Relaxed crystal structures

ZrZn5 (F-43m), relaxed in r2SCAN:
{"group": "F-43m", "cell": {"a": 7.218}, "sites": [["Zr", "4a", 0, 0, 0], ["Zn", "4c", 0.25, 0.25, 0.25], ["Zn", "16e", 0.626, 0.626, 0.626]]}

MgZrZn4 (F-43m), relaxed in r2SCAN:
{"group": "F-43m", "cell": {"a": 7.309}, "sites": [["Zr", "4a", 0, 0, 0], ["Mg", "4c", 0.25, 0.25, 0.25], ["Zn", "16e", 0.6263, 0.6263, 0.6263]]}

Zr3Zn17 (Im-3), relaxed in r2SCAN:
{"group": "Im-3", "cell": {"a": 13.619}, "sites": [["Zr", "24g", 0, 0.1906, 0.3008], ["Zn", "24g", 0, 0.2314, 0.0903], ["Zn", "16f", 0.1563, 0.1563, 0.1563], ["Zn", "48h", 0.1175, 0.3381, 0.1992], ["Zn", "12d", 0.4016, 0, 0], ["Zn", "24g", 0, 0.4056, 0.352], ["Zn", "12e", 0.1961, 0, 0.5]]}

Zr3Cu3Zn14 (Im-3), relaxed in r2SCAN:
{"group": "Im-3", "cell": {"a": 13.461}, "sites": [["Zr", "24g", 0, 0.1867, 0.3056], ["Zn", "24g", 0, 0.2258, 0.0905], ["Zn", "16f", 0.1608, 0.1608, 0.1608], ["Zn", "48h", 0.1121, 0.3412, 0.201], ["Zn", "12d", 0.4093, 0, 0], ["Cu", "24g", 0, 0.4026, 0.348], ["Zn", "12e", 0.1943, 0, 0.5]]}

ZrZn3 (Fm-3m), relaxed in r2SCAN:
{"group": "Fm-3m", "cell": {"a": 6.343}, "sites": [["Zr", "4a", 0, 0, 0], ["Zn", "4b", 0.5, 0.5, 0.5], ["Zn", "8c", 0.25, 0.25, 0.25]]}

ZrCu2Zn3 (P6/mmm), relaxed in r2SCAN:
{"group": "P6/mmm", "cell": {"a": 4.949, "c": 4.101}, "sites": [["Zr", "1a", 0, 0, 0], ["Cu", "2c", "1/3", "2/3", 0], ["Zn", "3g", 0.5, 0, 0.5]]}

Zr4Zn12H (C2/m), relaxed in r2SCAN:
{"group": "C2/m", "cell": {"a": 10.096, "b": 5.881, "c": 8.722, "beta": 90.99}, "sites": [["Zr", "4i", 0.1657, 0, 0.1232], ["Zr", "4i", 0.1657, 0, 0.6242], ["Zn", "4i", 0.3409, 0, 0.3816], ["Zn", "4i", 0.3431, 0, 0.8758], ["Zn", "8j", 0.0788, 0.2646, 0.3732], ["Zn", "8j", 0.0814, 0.2747, 0.8685], ["H", "2a", 0, 0, 0]]}

ZrZn3 (Pm-3m), relaxed in r2SCAN:
{"group": "Pm-3m", "cell": {"a": 4.034}, "sites": [["Zr", "1a", 0, 0, 0], ["Zn", "3c", 0, 0.5, 0.5]]}

ZrZn4 (Fm-3m), relaxed in revTPSS:
{"group": "Fm-3m", "cell": {"a": 12.207}, "sites": [["Zr", "24e", 0.2171, 0, 0], ["Zn", "4a", 0, 0, 0], ["Zn", "4b", 0.5, 0.5, 0.5], ["Zn", "24d", 0, 0.25, 0.25], ["Zn", "32f", 0.1619, 0.1619, 0.1619], ["Zn", "32f", 0.3741, 0.3741, 0.3741]]}

Zr8Zn24H (P4/mmm), relaxed in r2SCAN:
{"group": "P4/mmm", "cell": {"a": 8.087, "c": 8.057}, "sites": [["H", "1a", 0, 0, 0], ["Zr", "2g", 0, 0, 0.2452], ["Zr", "2h", 0.5, 0.5, 0.2469], ["Zr", "4i", 0, 0.5, 0.2555], ["Zn", "8r", 0.25, 0.25, 0.2482], ["Zn", "4l", 0.264, 0, 0], ["Zn", "4n", 0.2493, 0.5, 0], ["Zn", "4m", 0.2468, 0, 0.5], ["Zn", "4o", 0.2529, 0.5, 0.5]]}
